Relaxed structures from a DFT study of Au on Si's site at the 30° Shockley partial in Si (Fd-3m)

They can include metastable forms and reference structures, such as a clean host or a free molecule. Learned potentials proposed many of the starting structures, and made any amorphous part.

The defect in the dipole's cell (AuSi575, charge -1), relaxed in r2SCAN:
576
Lattice="20.5541 -18.8822 0.9265 19.5229 18.8822 -0.7957 0 0 15.3992" pbc="T T T"
Si 11.988 9.036 -0.329
Si 27.568 9.816 -0.258
Si 16.497 5.893 -0.157
Si 25.386 6.663 -0.165
Si 25.362 9.013 -0.181
Si 14.226 9.825 -0.216
Si 14.244 12.196 -0.205
Si 16.55 3.536 -0.088
Si 23.231 3.526 -0.063
Si 23.174 5.879 -0.121
Si 18.724 6.671 -0.126
Si 18.702 9.028 -0.146
Si 20.927 9.807 -0.137
Si 20.934 12.164 -0.113
Si 23.155 12.947 -0.135
Si 16.488 12.97 -0.13
Si 16.539 15.333 -0.061
Si 23.19 15.304 -0.072
Si 21.021 2.739 -0.044
Si 18.79 16.111 -0.03
Si 12.379 -0.412 0.138
Si 18.914 -0.398 0.081
Si 14.55 0.39 0.066
Si 21.119 0.385 0.065
Si 12.42 -2.78 0.264
Si 25.757 -2.753 0.25
Si 10.286 -6.039 0.437
Si 10.282 -3.73 0.435
Si 30.268 -3.505 0.4
Si 30.281 -5.872 0.483
Si 8.047 -6.734 0.556
Si 32.47 -2.676 0.639
Si 5.875 -2.776 0.668
Si 5.954 -0.394 0.845
Si 3.791 0.407 0.936
Si 39.551 -0.404 1.069
Si 37.362 0.402 1.11
Si 4.066 2.763 1.159
Si 6.333 3.529 1.239
Au 32.828 -0.4 1.297
Si 6.376 5.894 1.314
Si 33.125 3.576 1.45
Si 33.13 5.92 1.485
Si 8.625 6.65 1.512
Si 28.708 6.702 1.622
Si 28.69 9.042 1.637
Si 10.871 9.852 1.567
Si 9.187 -0.626 1.715
Si 10.95 2.694 1.676
Si 30.942 2.757 1.711
Si 13.135 5.884 1.673
Si 26.51 5.884 1.747
Si 15.35 9.041 1.722
Si 13.173 3.519 1.757
Si 26.559 3.53 1.806
Si 19.842 5.882 1.808
Si 15.364 6.677 1.751
Si 22.061 6.662 1.803
Si 22.036 9.015 1.784
Si 17.584 9.818 1.773
Si 24.253 9.795 1.752
Si 24.252 12.144 1.772
Si 17.596 12.18 1.796
Si 19.829 12.957 1.819
Si 24.483 0.384 1.95
Si 17.68 2.745 1.86
Si 24.356 2.738 1.861
Si 19.898 3.526 1.869
Si 19.878 15.315 1.887
Si 22.107 16.106 1.876
Si 15.596 -0.401 2.039
Si 22.276 -0.402 1.98
Si 28.836 -0.388 1.999
Si 11.246 0.368 2.034
Si 17.801 0.392 2.003
Si 17.969 -16.111 2.096
Si 20.193 -15.318 2.077
Si 20.175 -3.537 2.11
Si 15.722 -2.755 2.126
Si 22.392 -2.756 2.116
Si 20.241 -12.961 2.151
Si 15.816 -12.167 2.206
Si 22.469 -12.18 2.164
Si 15.818 -9.817 2.23
Si 22.483 -9.821 2.194
Si 18.033 -9.029 2.191
Si 24.714 -9.044 2.239
Si 18.011 -6.676 2.178
Si 24.701 -6.683 2.219
Si 13.568 -5.909 2.243
Si 20.228 -5.892 2.167
Si 13.525 -3.555 2.19
Si 26.896 -3.537 2.216
Si 26.93 -5.899 2.293
Si 9.168 -2.887 2.326
Si 29.115 -2.719 2.279
Si 29.197 -9.85 2.394
Si 11.387 -9.072 2.353
Si 11.373 -6.733 2.372
Si 31.437 -6.646 2.442
Si 6.941 -5.962 2.499
Si 6.96 -3.622 2.542
Si 30.918 0.492 2.468
Si 33.671 -5.835 2.609
Si 33.676 -3.44 2.615
Si 7.258 0.364 2.693
Si 35.958 -2.724 2.774
Si 2.721 -0.408 2.855
Si 0.534 0.4 2.905
Si 36.194 -0.36 3.001
Si 34.058 0.575 3.139
Si 7.479 2.705 3.147
Si 34.226 2.881 3.378
Si 32.029 6.705 3.431
Si 9.749 3.434 3.532
Si 9.753 5.827 3.471
Si 11.988 9.039 3.518
Si 29.808 3.684 3.562
Si 29.793 5.998 3.555
Si 11.987 6.656 3.569
Si 14.22 9.845 3.624
Si 27.583 9.801 3.589
Si 14.229 12.225 3.627
Si 14.318 2.737 3.723
Si 27.662 2.751 3.735
Si 16.492 5.888 3.691
Si 23.184 5.878 3.725
Si 18.72 6.669 3.723
Si 25.397 6.667 3.678
Si 18.702 9.027 3.7
Si 25.369 9.017 3.666
Si 20.928 9.808 3.71
Si 20.94 12.166 3.732
Si 23.165 12.948 3.711
Si 16.477 12.981 3.713
Si 21.029 2.74 3.803
Si 16.543 3.529 3.763
Si 23.239 3.523 3.782
Si 16.516 15.346 3.771
Si 23.212 15.307 3.771
Si 18.768 16.115 3.818
Si 18.956 -0.396 3.918
Si 25.511 -0.404 3.933
Si 14.439 0.387 3.946
Si 21.161 0.387 3.901
Si 27.683 0.384 3.877
Si 21.278 -16.114 3.994
Si 23.52 -15.321 4.018
Si 19.053 -2.751 4.025
Si 12.227 -0.43 4.043
Si 16.915 -15.272 4.052
Si 23.576 -12.962 4.093
Si 16.932 -12.929 4.116
Si 19.147 -12.155 4.085
Si 19.149 -9.804 4.114
Si 21.37 -9.028 4.116
Si 21.347 -6.674 4.102
Si 16.899 -5.894 4.104
Si 23.571 -5.898 4.128
Si 16.845 -3.541 4.05
Si 23.52 -3.543 4.065
Si 12.413 -2.777 4.121
Si 25.739 -2.752 4.103
Si 25.818 -12.187 4.157
Si 12.506 -9.845 4.248
Si 25.843 -9.819 4.178
Si 14.71 -9.034 4.166
Si 14.689 -6.685 4.155
Si 28.091 -6.655 4.243
Si 28.083 -9.036 4.292
Si 10.243 -5.92 4.293
Si 30.327 -5.822 4.334
Si 10.224 -3.559 4.297
Si 30.342 -3.428 4.267
Si 8.045 -6.733 4.407
Si 5.917 -2.796 4.509
Si 32.625 -2.669 4.594
Si 6.136 -0.433 4.631
Si 3.93 0.39 4.737
Si 39.473 -0.399 4.935
Si 30.901 0.629 4.862
Si 32.99 -0.341 5.035
Si 37.273 0.408 4.983
Si 4.086 2.754 4.997
Si 6.348 3.52 5.072
Si 6.386 5.888 5.155
Si 33.125 3.661 5.311
Si 30.928 2.892 5.432
Si 33.132 5.983 5.356
Si 8.631 6.649 5.357
Si 10.872 9.852 5.416
Si 10.924 2.68 5.54
Si 13.126 5.873 5.524
Si 28.701 6.708 5.517
Si 28.688 9.046 5.51
Si 13.159 3.504 5.611
Si 26.502 5.891 5.604
Si 15.357 6.673 5.595
Si 22.063 6.661 5.647
Si 15.347 9.041 5.56
Si 22.036 9.014 5.631
Si 17.583 9.817 5.617
Si 24.253 9.792 5.6
Si 24.248 12.141 5.625
Si 17.597 12.179 5.632
Si 17.685 2.746 5.705
Si 24.347 2.741 5.72
Si 19.901 3.527 5.715
Si 26.547 3.538 5.653
Si 19.845 5.882 5.653
Si 19.832 12.956 5.661
Si 19.883 15.315 5.722
Si 22.116 16.106 5.712
Si 15.631 -0.401 5.844
Si 28.951 -0.361 5.752
Si 17.827 0.393 5.823
Si 20.186 -15.317 5.936
Si 22.239 -0.402 5.864
Si 24.433 0.387 5.851
Si 17.958 -16.109 5.959
Si 20.236 -12.959 6.003
Si 22.465 -12.173 6.018
Si 22.485 -9.814 6.045
Si 18.037 -9.021 6.045
Si 18.01 -6.67 6.034
Si 20.227 -5.89 6.021
Si 13.531 -3.559 6.039
Si 20.171 -3.536 5.964
Si 15.727 -2.755 5.967
Si 22.386 -2.755 5.971
Si 11.093 0.347 5.984
Si 15.827 -12.146 6.058
Si 15.822 -9.801 6.085
Si 24.718 -9.035 6.091
Si 24.711 -6.672 6.067
Si 13.572 -5.912 6.085
Si 26.944 -5.881 6.14
Si 26.912 -3.515 6.06
Si 29.147 -2.696 6.129
Si 29.201 -9.849 6.242
Si 11.387 -9.074 6.179
Si 11.376 -6.737 6.173
Si 31.441 -6.645 6.298
Si 9.143 -2.879 6.303
Si 6.936 -5.966 6.353
Si 6.943 -3.628 6.42
Si 33.683 -5.87 6.487
Si 33.715 -3.496 6.544
Si 2.774 -0.406 6.642
Si 7.1 0.392 6.642
Si 35.985 -2.75 6.65
Si 0.579 0.399 6.701
Si 36.159 -0.388 6.915
Si 9.147 -0.625 6.956
Si 7.451 2.723 7.015
Si 33.955 0.43 7.057
Si 34.165 2.79 7.194
Si 9.746 5.831 7.324
Si 32.023 6.734 7.3
Si 9.734 3.443 7.387
Si 29.85 3.561 7.426
Si 29.826 5.916 7.414
Si 11.984 6.654 7.419
Si 11.99 9.035 7.367
Si 27.569 9.816 7.441
Si 16.498 5.893 7.536
Si 25.385 6.665 7.533
Si 18.702 9.028 7.547
Si 25.362 9.014 7.518
Si 14.229 9.821 7.476
Si 14.251 12.19 7.485
Si 14.332 2.737 7.569
Si 27.661 2.766 7.58
Si 16.551 3.535 7.608
Si 23.229 3.528 7.636
Si 23.173 5.881 7.578
Si 18.724 6.671 7.569
Si 20.928 9.806 7.558
Si 20.934 12.164 7.58
Si 23.156 12.946 7.561
Si 16.496 12.959 7.563
Si 16.553 15.319 7.63
Si 23.19 15.302 7.622
Si 27.83 0.418 7.679
Si 21.019 2.741 7.656
Si 18.799 16.107 7.666
Si 21.293 -16.116 7.836
Si 12.381 -0.413 7.837
Si 18.91 -0.396 7.783
Si 25.622 -0.396 7.753
Si 14.552 0.389 7.765
Si 21.114 0.387 7.768
Si 16.866 -15.312 7.905
Si 23.532 -15.325 7.857
Si 23.582 -12.965 7.936
Si 19.132 -12.172 7.937
Si 16.836 -3.536 7.903
Si 23.527 -3.536 7.912
Si 19.043 -2.75 7.877
Si 25.753 -2.748 7.95
Si 16.91 -12.955 7.969
Si 25.824 -12.194 8
Si 19.144 -9.815 7.964
Si 25.844 -9.824 8.025
Si 14.705 -9.03 8.021
Si 21.368 -9.032 7.967
Si 14.679 -6.682 8.011
Si 21.351 -6.675 7.95
Si 16.889 -5.89 7.957
Si 23.577 -5.894 7.976
Si 12.42 -2.781 7.964
Si 12.488 -9.808 8.11
Si 28.082 -9.04 8.14
Si 28.085 -6.659 8.094
Si 10.287 -6.041 8.138
Si 10.283 -3.732 8.134
Si 30.324 -3.441 8.132
Si 30.321 -5.832 8.19
Si 8.047 -6.734 8.256
Si 5.876 -2.778 8.364
Si 32.598 -2.707 8.489
Si 5.96 -0.396 8.535
Si 3.799 0.407 8.621
Si 39.562 -0.408 8.752
Si 37.373 0.398 8.798
Si 4.069 2.762 8.856
Si 6.335 3.528 8.937
Si 32.829 -0.375 8.986
Si 6.378 5.893 9.013
Si 33.122 3.606 9.163
Si 33.133 5.945 9.197
Si 8.626 6.648 9.21
Si 28.699 6.718 9.335
Si 28.685 9.055 9.345
Si 10.874 9.842 9.266
Si 9.187 -0.627 9.412
Si 10.951 2.693 9.375
Si 30.914 2.867 9.386
Si 13.135 5.88 9.37
Si 15.367 6.669 9.445
Si 15.355 9.03 9.415
Si 13.174 3.517 9.455
Si 26.551 3.541 9.509
Si 19.841 5.884 9.507
Si 26.505 5.894 9.451
Si 22.06 6.663 9.503
Si 22.035 9.017 9.484
Si 17.587 9.811 9.469
Si 24.253 9.796 9.452
Si 24.25 12.145 9.471
Si 17.603 12.169 9.491
Si 19.834 12.951 9.516
Si 17.679 2.748 9.56
Si 24.351 2.743 9.564
Si 19.898 3.529 9.569
Si 19.885 15.308 9.584
Si 22.113 16.103 9.572
Si 15.595 -0.399 9.741
Si 22.268 -0.4 9.685
Si 28.836 -0.376 9.673
Si 11.246 0.366 9.733
Si 17.799 0.394 9.705
Si 24.473 0.389 9.659
Si 17.969 -16.116 9.796
Si 20.194 -15.32 9.776
Si 20.24 -12.963 9.85
Si 20.171 -3.536 9.81
Si 15.722 -2.753 9.827
Si 22.387 -2.754 9.815
Si 15.821 -12.159 9.912
Si 22.469 -12.179 9.864
Si 15.819 -9.81 9.934
Si 22.485 -9.82 9.893
Si 18.034 -9.027 9.892
Si 24.717 -9.041 9.938
Si 18.011 -6.674 9.878
Si 24.705 -6.679 9.917
Si 13.567 -5.906 9.945
Si 20.227 -5.891 9.867
Si 13.524 -3.553 9.892
Si 26.898 -3.527 9.913
Si 26.936 -5.891 9.993
Si 9.167 -2.887 10.024
Si 29.123 -2.708 9.993
Si 30.906 0.604 9.993
Si 29.199 -9.852 10.093
Si 11.385 -9.064 10.065
Si 11.372 -6.727 10.078
Si 31.447 -6.658 10.147
Si 6.941 -5.963 10.2
Si 6.959 -3.623 10.242
Si 33.697 -5.902 10.332
Si 33.742 -3.537 10.392
Si 7.256 0.362 10.39
Si 36.013 -2.774 10.492
Si 2.742 -0.411 10.54
Si 0.562 0.397 10.584
Si 36.304 -0.42 10.712
Si 34.136 0.368 10.834
Si 7.478 2.703 10.845
Si 34.206 2.749 11.032
Si 32.034 6.701 11.148
Si 9.748 3.431 11.23
Si 9.752 5.822 11.169
Si 11.99 9.027 11.219
Si 29.805 3.701 11.282
Si 29.792 6.011 11.266
Si 11.987 6.648 11.268
Si 14.23 9.808 11.327
Si 27.581 9.804 11.298
Si 14.25 12.173 11.341
Si 14.317 2.738 11.424
Si 27.661 2.762 11.435
Si 16.492 5.889 11.392
Si 23.182 5.88 11.428
Si 18.719 6.669 11.424
Si 25.394 6.67 11.384
Si 18.702 9.027 11.402
Si 25.366 9.02 11.369
Si 20.928 9.808 11.411
Si 20.94 12.166 11.434
Si 23.164 12.948 11.412
Si 16.492 12.95 11.418
Si 21.028 2.742 11.505
Si 16.543 3.53 11.464
Si 23.238 3.526 11.487
Si 16.543 15.308 11.495
Si 23.212 15.307 11.472
Si 18.787 16.103 11.522
Si 18.954 -0.395 11.621
Si 25.532 -0.4 11.627
Si 14.437 0.388 11.647
Si 21.159 0.389 11.607
Si 27.71 0.395 11.574
Si 21.283 -16.117 11.691
Si 16.887 -15.321 11.749
Si 23.522 -15.323 11.715
Si 19.052 -2.749 11.726
Si 12.225 -0.429 11.744
Si 16.917 -12.964 11.816
Si 23.577 -12.964 11.791
Si 19.135 -12.175 11.784
Si 19.142 -9.819 11.813
Si 21.365 -9.036 11.815
Si 21.344 -6.679 11.8
Si 16.899 -5.893 11.805
Si 23.569 -5.901 11.826
Si 16.845 -3.54 11.751
Si 23.515 -3.544 11.76
Si 12.412 -2.775 11.822
Si 25.732 -2.751 11.798
Si 25.818 -12.189 11.855
Si 25.841 -9.822 11.877
Si 14.711 -9.033 11.869
Si 14.689 -6.683 11.857
Si 28.088 -6.663 11.942
Si 12.509 -9.846 11.957
Si 28.081 -9.042 11.99
Si 10.24 -5.915 11.997
Si 30.326 -5.842 12.034
Si 10.221 -3.555 11.999
Si 30.341 -3.454 11.972
Si 8.043 -6.731 12.111
Si 5.917 -2.796 12.209
Si 32.631 -2.734 12.308
Si 6.135 -0.433 12.332
Si 3.928 0.388 12.438
Si 30.976 0.582 12.456
Si 39.542 -0.413 12.62
Si 37.37 0.394 12.665
Si 4.085 2.752 12.697
Si 33.046 -0.423 12.754
Si 6.347 3.516 12.771
Si 6.384 5.884 12.854
Si 33.155 3.57 13.001
Si 33.147 5.918 13.047
Si 30.947 2.838 13.112
Si 8.629 6.643 13.055
Si 10.87 9.84 13.114
Si 10.922 2.68 13.241
Si 13.125 5.872 13.226
Si 28.707 6.7 13.233
Si 28.69 9.041 13.217
Si 13.158 3.504 13.312
Si 26.504 5.89 13.307
Si 15.358 6.667 13.301
Si 22.061 6.662 13.35
Si 15.35 9.032 13.272
Si 22.034 9.015 13.334
Si 17.584 9.812 13.324
Si 24.251 9.794 13.303
Si 24.246 12.143 13.327
Si 17.602 12.173 13.347
Si 29.008 -0.37 13.422
Si 17.684 2.747 13.407
Si 24.353 2.74 13.422
Si 19.9 3.528 13.416
Si 26.554 3.538 13.361
Si 19.843 5.883 13.356
Si 19.835 12.954 13.366
Si 19.888 15.312 13.432
Si 22.119 16.106 13.416
Si 15.63 -0.4 13.544
Si 17.825 0.394 13.524
Si 20.188 -15.319 13.631
Si 22.253 -0.403 13.562
Si 24.454 0.386 13.551
Si 17.966 -16.12 13.655
Si 20.237 -12.963 13.702
Si 22.465 -12.176 13.716
Si 22.483 -9.818 13.743
Si 18.035 -9.03 13.744
Si 18.01 -6.676 13.732
Si 20.226 -5.893 13.719
Si 13.53 -3.558 13.739
Si 20.171 -3.537 13.663
Si 26.897 -3.521 13.749
Si 15.727 -2.755 13.668
Si 22.387 -2.756 13.67
Si 11.089 0.348 13.685
Si 15.825 -12.164 13.757
Si 15.82 -9.815 13.783
Si 24.715 -9.039 13.789
Si 24.706 -6.676 13.764
Si 13.572 -5.911 13.786
Si 26.937 -5.889 13.836
Si 29.127 -2.713 13.815
Si 29.197 -9.858 13.942
Si 11.386 -9.074 13.881
Si 11.376 -6.736 13.874
Si 31.435 -6.663 14
Si 9.141 -2.875 14.005
Si 6.933 -5.963 14.056
Si 6.941 -3.625 14.122
Si 33.688 -5.91 14.177
Si 33.707 -3.555 14.248
Si 35.983 -2.77 14.343
Si 7.093 0.392 14.347
Si 2.779 -0.406 14.352
Si 0.585 0.395 14.415
Si 36.267 -0.412 14.559
Si 9.143 -0.623 14.659
Si 7.449 2.723 14.716
Si 34.088 0.302 14.771
Si 34.184 2.695 14.902
Si 9.745 5.832 15.025
Si 32.032 6.705 14.984
Si 9.732 3.443 15.088
Si 29.886 3.495 15.141
Si 29.844 5.867 15.112
Si 11.982 6.655 15.121
Si 14.331 2.738 15.27
Si 27.678 2.752 15.279
Si 25.656 -0.401 15.447
Si 27.878 0.408 15.373
Si 21.29 -16.118 15.536
Si 16.859 -15.33 15.6
Si 23.529 -15.329 15.557
Si 23.577 -12.971 15.635
Si 19.13 -12.178 15.636
Si 21.351 -6.677 15.649
Si 16.837 -3.539 15.602
Si 23.53 -3.537 15.611
Si 19.045 -2.752 15.577
Si 16.91 -12.972 15.667
Si 25.817 -12.204 15.699
Si 19.143 -9.821 15.664
Si 25.833 -9.839 15.724
Si 14.704 -9.038 15.717
Si 21.366 -9.035 15.666
Si 14.679 -6.688 15.708
Si 16.889 -5.893 15.655
Si 23.577 -5.896 15.676
Si 12.492 -9.83 15.799
Si 28.066 -9.062 15.838
Si 28.061 -6.691 15.791
